Relaxed point defects in Ag3Ge5P6 (I-43m)

Each is one defect in a periodic cell, named by the atoms that it adds and removes. Nearby atoms may have rearranged, and its site needn't be the most stable one. Unless it was free, the lattice is the bulk crystal's, which may come from another functional.

One interstitial Al atom (Ag12AlGe20P24, charge +2, atomic moments summing to 0.6 μB), loosely relaxed in r2SCAN:
57
Lattice="0 0 -10.36 0 10.36 0 10.36 0 0" pbc="T T T"
Ge 5.182 7.687 -10.348
P 9.21 3.725 -9.273
P 6.567 1.139 -9.182
P 3.823 3.765 -8.961
P 1.358 6.572 -8.985
P 3.747 8.941 -9.026
P 6.523 6.434 -8.893
Ag 0.255 10.311 -8.442
Ge 2.192 2.136 -8.183
Ge 8.166 8.071 -8.111
Al 7.854 2.49 -7.826
Ge 10.347 5.109 -7.804
Ge 5.179 10.282 -7.787
Ge 2.987 7.322 -7.386
Ag 4.975 5.221 -7.259
P 9.211 1.04 -6.596
P 3.82 1.356 -6.554
P 1.386 3.762 -6.558
P 1.336 8.924 -6.628
P 8.867 6.366 -6.482
P 6.472 8.839 -6.504
Ge 7.076 4.093 -6.189
Ag 4.831 7.272 -5.367
Ge 10.349 2.509 -5.213
Ag 2.953 5.114 -5.176
Ge 10.322 7.706 -5.189
Ge 2.564 10.306 -5.201
Ge 7.748 10.283 -5.196
Ag 4.968 3.046 -5.084
Ag 7.03 5.851 -4.511
P 8.861 3.829 -3.965
P 6.526 1.421 -3.883
P 1.4 6.521 -3.799
P 3.812 8.896 -3.845
P 1.362 1.336 -3.746
P 9.074 9.046 -3.745
Ag 4.864 4.971 -3.051
Ge 2.991 2.941 -3.003
Ge 7.539 7.5 -2.821
Ge 10.315 5.131 -2.62
Ge 5.181 10.33 -2.63
Ge 8.168 2.206 -2.247
Ge 2.197 8.147 -2.166
Ag 0.059 10.307 -2.072
P 6.477 3.818 -1.48
P 3.747 1.299 -1.382
P 1.338 3.697 -1.401
P 3.815 6.472 -1.424
P 9.069 6.572 -1.275
P 6.607 9.028 -1.29
Ag 2.168 10.143 -0.183
Ag 0.252 1.888 -0.018
Ge 5.181 2.534 -0.041
Ge 2.567 5.117 -0.012
Ge 7.747 5.123 -0.031
Ag 0.06 8.249 -0.019
Ag 8.449 10.302 -0.027

One interstitial Fe atom (Ag12FeGe20P24, charge +2, atomic moments summing to 3.5 μB), loosely relaxed in r2SCAN:
57
Lattice="0 0 -10.36 0 10.36 0 10.36 0 0" pbc="T T T"
Ge 5.178 2.609 -10.35
Ag 0.137 1.994 -10.231
P 9.049 3.747 -9.064
P 3.713 9 -9.073
P 6.653 1.392 -9.01
P 1.339 6.655 -9.022
P 3.86 3.902 -8.938
P 6.554 6.547 -8.9
Ag 10.277 10.24 -8.372
Ge 2.178 2.302 -8.193
Ge 8.251 8.16 -8.157
Ge 5.191 10.335 -7.895
Ge 10.354 5.2 -7.79
Ge 7.436 3.022 -7.361
Ge 2.991 7.374 -7.367
Ag 5.126 5.279 -7.221
P 9.07 1.333 -6.653
P 1.278 8.998 -6.655
P 3.802 1.372 -6.548
P 1.424 3.894 -6.504
P 8.901 6.47 -6.493
P 6.478 8.9 -6.512
Ag 7.192 4.988 -5.292
Ge 7.841 0.026 -5.2
Fe 5.208 0.066 -5.187
Ge 0.009 2.608 -5.181
Ag 5.114 3.074 -5.238
Ag 3.132 5.277 -5.227
Ge 10.349 7.743 -5.177
Ge 2.453 10.343 -5.186
Ag 5.393 7.116 -4.951
P 8.923 3.86 -3.863
P 3.855 8.958 -3.881
P 6.545 1.49 -3.793
P 1.46 6.56 -3.808
P 9.042 9.045 -3.756
P 1.35 1.392 -3.708
Ag 5.062 4.986 -3.161
Ge 7.369 7.454 -2.983
Ge 3.002 3.018 -2.917
Ge 0.002 5.194 -2.601
Ge 5.183 0.042 -2.495
Ag 10.318 0.062 -2.057
Ge 8.234 2.24 -2.141
Ge 2.213 8.172 -2.127
P 3.867 6.477 -1.461
P 6.498 3.852 -1.444
P 8.993 6.607 -1.364
P 3.704 1.33 -1.277
P 1.3 3.752 -1.311
P 6.61 9.041 -1.3
Ag 10.315 8.272 -0.057
Ag 1.991 10.233 -0.084
Ag 8.311 0.073 -0.048
Ge 2.577 5.204 -0.008
Ge 7.76 5.185 -0.005
Ge 5.184 7.737 -0.004

One interstitial Fe atom (Ag12FeGe20P24, charge +4, atomic moments summing to 3.6 μB), loosely relaxed in r2SCAN:
57
Lattice="0 0 -10.36 0 10.36 0 10.36 0 0" pbc="T T T"
Ge 5.182 2.612 -10.357
Ag 0.05 2.034 -10.318
P 9.025 3.743 -9.051
P 3.71 8.989 -9.073
P 6.655 1.395 -9.018
P 1.345 6.647 -9.017
P 3.848 3.877 -8.935
P 6.533 6.53 -8.905
Ag 10.347 10.336 -8.357
Ge 2.179 2.288 -8.174
Ge 8.231 8.139 -8.187
Ge 5.178 10.351 -7.921
Ge 10.348 5.189 -7.795
Ge 3 7.374 -7.361
Ge 7.413 3.021 -7.349
Ag 5.155 5.237 -7.223
P 1.288 8.991 -6.652
P 9.069 1.346 -6.649
P 3.816 1.384 -6.546
P 1.422 3.881 -6.51
P 8.896 6.471 -6.506
P 6.507 8.962 -6.519
Fe 5.187 0.017 -5.18
Ge 7.892 0.019 -5.185
Ge 0.002 2.612 -5.177
Ag 5.156 3.075 -5.215
Ag 7.196 5.09 -5.221
Ag 3.136 5.238 -5.207
Ge 10.352 7.727 -5.192
Ge 2.441 10.351 -5.181
Ag 5.313 7.192 -5.046
P 8.912 3.856 -3.862
P 3.843 8.961 -3.855
P 6.541 1.447 -3.82
P 1.452 6.529 -3.829
P 1.345 1.398 -3.704
P 9.051 9.007 -3.747
Ag 5.126 5.077 -3.166
Ge 7.392 7.417 -2.965
Ge 3.014 3.021 -2.944
Ge 10.358 5.179 -2.602
Ge 5.173 0.017 -2.471
Ag 10.345 0.03 -2.057
Ge 8.225 2.246 -2.135
Ge 2.174 8.139 -2.132
P 6.495 3.854 -1.45
P 3.856 6.471 -1.465
P 3.711 1.345 -1.291
P 1.313 3.743 -1.334
P 9.01 6.6 -1.348
P 6.614 9.011 -1.308
Ag 8.308 0.039 -0.019
Ge 2.569 5.188 -0.011
Ge 7.754 5.177 -0.003
Ge 5.171 7.726 -0.007
Ag 10.326 8.292 -0.014
Ag 2.004 10.315 -0.032

One interstitial Fe atom (Ag12FeGe20P24, atomic moments summing to 1.9 μB), loosely relaxed in r2SCAN:
57
Lattice="0 0 -10.36 0 10.36 0 10.36 0 0" pbc="T T T"
Ge 2.588 5.19 -10.358
Ge 5.184 7.757 -10.358
P 9.153 3.833 -9.163
P 6.545 1.282 -9.076
P 3.718 9.007 -9.053
P 3.849 3.837 -8.952
P 1.398 6.663 -8.987
P 6.553 6.524 -8.922
Fe 8.454 1.933 -8.426
Ag 0.089 10.341 -8.387
Ge 2.206 2.2 -8.152
Ge 8.196 8.166 -8.145
Ge 0.04 5.206 -7.793
Ge 5.157 10.319 -7.793
Ge 3.032 7.407 -7.356
Ag 5.192 5.149 -7.262
Ge 7.174 3.215 -7.144
P 1.331 9.023 -6.613
P 9.154 1.196 -6.526
P 3.852 1.407 -6.518
P 1.418 3.838 -6.519
P 8.933 6.478 -6.508
P 6.492 8.897 -6.521
Ge 2.588 0.001 -5.167
Ge 0.038 2.566 -5.151
Ag 5.196 3.098 -5.204
Ag 3.124 5.14 -5.21
Ag 5.119 7.158 -5.244
Ge 0.005 7.751 -5.176
Ge 7.773 10.307 -5.165
Ag 7.186 5.214 -5.148
P 8.932 3.854 -3.88
P 3.881 8.906 -3.885
P 6.557 1.436 -3.833
P 1.471 6.525 -3.835
P 1.395 1.37 -3.694
P 9.03 8.992 -3.741
Ag 5.129 5.128 -3.201
Ge 3.031 3.003 -2.957
Ge 7.392 7.371 -2.984
Ge 5.185 0 -2.604
Ge 0.005 5.185 -2.607
Ge 8.198 2.219 -2.191
Ge 2.252 8.164 -2.196
Ag 10.354 10.332 -2.087
P 6.492 3.839 -1.461
P 3.88 6.475 -1.452
P 3.72 1.307 -1.357
P 9.032 6.619 -1.362
P 1.331 3.746 -1.339
P 6.607 9.02 -1.338
Ag 0.054 1.977 -0.059
Ag 2.028 10.252 -0.116
Ge 5.157 2.565 -0.041
Ge 7.772 5.195 -0.05
Ag 10.353 8.274 -0.01
Ag 8.313 10.312 -0.034

One interstitial Fe atom (Ag12FeGe20P24, charge -2), loosely relaxed in r2SCAN:
57
Lattice="0 0 -10.36 0 10.36 0 10.36 0 0" pbc="T T T"
Ge 5.231 2.506 -10.317
Ag 10.252 8.28 -10.289
P 9.08 3.83 -9.098
P 3.757 9.083 -9.1
P 3.874 3.829 -8.95
P 1.392 6.654 -9.039
P 6.755 1.433 -8.887
P 6.567 6.576 -8.902
Ag 10.315 0.003 -8.343
Ge 2.208 2.201 -8.16
Ge 8.308 8.192 -8.237
Ge 0.047 5.221 -7.794
Ge 5.172 10.295 -7.695
Fe 7.524 10.218 -7.515
Ge 7.444 3.206 -7.404
Ge 3.047 7.449 -7.416
Ag 5.195 5.158 -7.244
P 8.954 1.432 -6.782
P 1.329 9.077 -6.647
P 3.845 1.432 -6.523
P 1.416 3.827 -6.525
P 8.958 6.527 -6.535
P 6.306 8.797 -6.331
Ge 2.587 0.015 -5.179
Ge 10.323 2.527 -5.23
Ag 5.205 3.1 -5.207
Ag 3.102 5.065 -5.155
Ag 7.199 5.175 -5.197
Ge 0.032 7.784 -5.207
Ge 7.702 10.295 -5.198
Ag 5.086 7.028 -5.06
P 8.931 3.853 -3.894
P 3.848 8.919 -3.866
P 6.57 1.448 -3.832
P 1.479 6.543 -3.844
P 9.068 9.052 -3.785
P 1.338 1.354 -3.722
Ag 5.13 5.025 -3.133
Ge 7.425 7.429 -3.053
Ge 2.99 2.989 -2.942
Ge 5.183 0.015 -2.615
Ge 0.005 5.192 -2.629
Ge 8.194 2.238 -2.17
Ge 2.239 8.177 -2.167
Ag 10.343 10.332 -2.034
P 6.508 3.826 -1.418
P 3.902 6.49 -1.442
P 9.026 6.624 -1.387
P 6.624 9.057 -1.368
P 3.736 1.298 -1.309
P 1.315 3.764 -1.324
Ag 8.285 0.026 -0.013
Ag 10.345 2.012 -0.03
Ge 2.623 5.185 0
Ge 7.762 5.226 -0.038
Ge 5.221 7.788 -0.005
Ag 1.951 10.31 -0.028

One interstitial Fe atom (Ag12FeGe20P24, charge -1, atomic moments summing to 1.2 μB), loosely relaxed in r2SCAN:
57
Lattice="0 0 -10.36 0 10.36 0 10.36 0 0" pbc="T T T"
Ge 2.585 5.187 -10.354
Ge 5.173 7.756 -10.352
P 9.149 3.796 -9.122
P 6.547 1.341 -9.019
P 1.386 6.659 -8.986
P 3.714 9.011 -9.044
P 3.857 3.849 -8.94
P 6.548 6.527 -8.913
Fe 8.51 1.849 -8.509
Ag 0.097 10.303 -8.406
Ge 2.215 2.209 -8.145
Ge 8.192 8.177 -8.146
Ge 0.027 5.201 -7.776
Ge 5.154 10.34 -7.788
Ag 5.193 5.151 -7.254
Ge 3.022 7.41 -7.35
Ge 7.176 3.142 -7.217
P 9.148 1.235 -6.563
P 1.323 9.025 -6.604
P 3.859 1.42 -6.507
P 1.427 3.853 -6.503
P 8.921 6.478 -6.504
P 6.498 8.919 -6.518
Ge 2.586 0.006 -5.171
Ge 0.025 2.582 -5.156
Ag 5.196 3.106 -5.201
Ag 7.209 5.137 -5.227
Ag 3.144 5.159 -5.19
Ag 5.177 7.16 -5.222
Ge 10.353 7.753 -5.179
Ge 7.787 10.34 -5.177
P 8.92 3.858 -3.882
P 3.869 8.909 -3.884
P 6.552 1.444 -3.831
P 1.458 6.526 -3.834
P 1.384 1.37 -3.698
P 9.017 8.995 -3.744
Ag 5.19 5.155 -3.201
Ge 3.02 3.009 -2.953
Ge 7.37 7.377 -2.976
Ge 5.174 0.006 -2.603
Ge 10.352 5.182 -2.606
Ge 8.192 2.218 -2.181
Ge 2.248 8.162 -2.198
Ag 0 10.31 -2.093
P 3.715 1.317 -1.351
P 6.497 3.844 -1.44
P 3.868 6.475 -1.449
P 9.018 6.615 -1.358
P 1.323 3.756 -1.336
P 6.588 9.029 -1.328
Ag 0.069 1.956 -0.086
Ag 2.041 10.246 -0.121
Ge 5.154 2.572 -0.021
Ge 7.786 5.182 -0.015
Ag -0.001 8.269 -0.035
Ag 8.286 10.301 -0.047

One interstitial Fe atom (Ag12FeGe20P24, charge +1, atomic moments summing to 1.3 μB), loosely relaxed in r2SCAN:
57
Lattice="0 0 -10.36 0 10.36 0 10.36 0 0" pbc="T T T"
Ge 5.181 2.573 -10.352
Ge 2.573 5.189 -10.356
Ge 7.769 5.168 -10.344
Ge 5.165 7.779 -10.343
Ag 10.32 8.303 -10.332
Ag 8.301 10.314 -10.315
P 9.061 3.732 -9.054
P 6.638 1.357 -8.998
P 1.343 6.64 -9.006
P 3.717 9.057 -9.049
P 3.838 3.845 -8.931
P 6.516 6.525 -8.895
Ag 0.244 0.225 -8.485
Ge 8.184 8.2 -8.415
Ge 2.229 2.24 -8.054
Ge 5.187 -0.001 -7.774
Ge 10.355 5.198 -7.768
Ge 7.443 2.981 -7.361
Ge 2.973 7.42 -7.364
Ag 5.181 5.159 -7.217
P 9.047 1.283 -6.6
P 1.281 9.034 -6.602
Fe 9.115 9.11 -6.573
P 3.871 1.427 -6.476
P 1.432 3.883 -6.474
P 8.917 6.524 -6.494
P 6.526 8.922 -6.515
Ge 2.57 0.002 -5.173
Ge 0.013 2.577 -5.172
Ag 3.155 5.204 -5.166
Ag 7.213 5.151 -5.223
Ag 5.215 7.2 -5.204
Ge 7.695 0.036 -5.124
Ag 5.168 3.145 -5.15
Ge 0.039 7.683 -5.115
P 8.925 3.854 -3.867
P 3.872 8.92 -3.885
P 6.519 1.507 -3.769
P 1.512 6.519 -3.756
P 1.354 1.352 -3.711
P 8.982 8.979 -3.737
Ag 5.239 5.231 -3.173
Ge 3.012 3.005 -2.967
Ge 7.361 7.37 -2.951
Ge 5.173 0.004 -2.593
Ge 0.005 5.172 -2.584
Ge 2.274 8.191 -2.159
Ge 8.182 2.255 -2.149
Ag 10.315 10.323 -2.095
P 6.482 3.864 -1.424
P 3.873 6.487 -1.423
P 3.741 1.322 -1.33
P 1.324 3.736 -1.327
P 9.016 6.596 -1.333
P 6.592 9.023 -1.334
Ag 10.257 2.044 -0.187
Ag 2.049 10.25 -0.204

One interstitial Fe atom (Ag12FeGe20P24, charge +3, atomic moments summing to 2.7 μB), loosely relaxed in r2SCAN:
57
Lattice="0 0 -10.36 0 10.36 0 10.36 0 0" pbc="T T T"
P 6.448 1.171 -9.189
P 9.145 3.853 -9.134
P 3.732 8.983 -9.053
P 3.866 3.827 -8.959
P 1.393 6.644 -8.998
P 6.563 6.506 -8.933
Fe 8.327 1.95 -8.407
Ag 0.058 10.356 -8.338
Ge 2.256 2.191 -8.166
Ge 8.21 8.139 -8.163
Ge 0.057 5.207 -7.78
Ge 5.152 10.273 -7.77
Ge 3.025 7.38 -7.37
Ag 5.175 5.203 -7.254
Ge 7.177 3.337 -7.022
P 1.346 9.014 -6.624
P 9.147 1.223 -6.505
P 3.867 1.4 -6.532
P 1.441 3.811 -6.547
P 8.945 6.479 -6.518
P 6.516 8.866 -6.54
Ag 5.176 3.106 -5.154
Ag 3.096 5.155 -5.199
Ag 5.097 7.213 -5.228
Ge 0.023 7.744 -5.191
Ge 7.763 10.285 -5.186
Ge 2.591 10.356 -5.177
Ge 0.057 2.578 -5.15
Ag 7.208 5.297 -5.064
P 6.565 1.426 -3.853
P 8.945 3.842 -3.88
P 3.852 8.91 -3.872
P 1.47 6.528 -3.831
P 9.034 8.983 -3.76
P 1.393 1.359 -3.714
Ag 5.104 5.139 -3.145
Ge 3.024 2.989 -2.982
Ge 7.435 7.367 -2.991
Ge 0.022 5.17 -2.615
Ge 5.185 10.354 -2.627
Ge 8.21 2.199 -2.219
Ge 2.227 8.173 -2.187
Ag 0.033 10.334 -2.079
P 6.515 3.819 -1.492
P 3.733 1.308 -1.378
P 3.851 6.488 -1.449
P 9.034 6.6 -1.374
P 6.603 8.978 -1.382
P 1.346 3.735 -1.346
Ge 5.151 2.589 -0.086
Ge 7.763 5.173 -0.073
Ag 0.044 2.023 -0.018
Ge 2.59 5.183 -0.003
Ge 5.184 7.734 -0.006
Ag 0.032 8.281 -0.018
Ag 2.06 10.343 -0.02
Ag 8.305 10.314 -0.041
